Relaxed crystal structures

Na2TlSb4 (Pbam), relaxed in r2SCAN+rVV10:
{"group": "Pbam", "cell": {"a": 9.625, "b": 10.543, "c": 4.232}, "sites": [["Na", "4g", 0.206, 0.4766, 0], ["Tl", "2b", 0, 0, 0.5], ["Sb", "4g", 0.0341, 0.7395, 0], ["Sb", "4h", 0.2352, 0.7341, 0.5]]}

PtSb (P63/mmc), relaxed in r2SCAN+rVV10:
{"group": "P6_3/mmc", "cell": {"a": 4.16, "c": 5.509}, "sites": [["Pt", "2a", 0, 0, 0], ["Sb", "2c", "1/3", "2/3", 0.25]]}

Y4Cu2AuSb8 (I-42m), relaxed in r2SCAN+rVV10:
{"group": "I-42m", "cell": {"a": 6.086, "c": 19.549}, "sites": [["Y", "8i", 0.2414, 0.2414, 0.1241], ["Cu", "4c", 0, 0.5, 0], ["Au", "2a", 0, 0, 0], ["Sb", "4d", 0, 0.5, 0.25], ["Sb", "4e", 0, 0, 0.2505], ["Sb", "8i", 0.2334, 0.2334, 0.4224]]}

Y4Cu2AuSb8 (P-4m2), relaxed in r2SCAN+rVV10:
{"group": "P-4m2", "cell": {"a": 4.313, "c": 19.528}, "sites": [["Cu", "1a", 0, 0, 0], ["Cu", "1b", 0.5, 0.5, 0], ["Au", "1d", 0, 0, 0.5], ["Sb", "2g", 0, 0.5, 0.0786], ["Y", "2g", 0, 0.5, 0.8749], ["Sb", "2e", 0, 0, 0.2512], ["Sb", "2f", 0.5, 0.5, 0.2493], ["Y", "2g", 0, 0.5, 0.3778], ["Sb", "2g", 0, 0.5, 0.5811]]}

CuSn2Sb3 (Cc), relaxed in r2SCAN+rVV10:
{"group": "Cc", "cell": {"a": 7.728, "b": 13.352, "c": 7.716, "beta": 109.68}, "sites": [["Cu", "4a", 0, 0.0805, 0], ["Sn", "4a", 0.0046, 0.2453, 0.5131], ["Sn", "4a", 0.023, 0.4178, 0.0136], ["Sb", "4a", 0.3488, 0.0826, 0.1227], ["Sb", "4a", 0.3939, 0.2642, 0.6215], ["Sb", "4a", 0.4093, 0.4332, 0.1558]]}
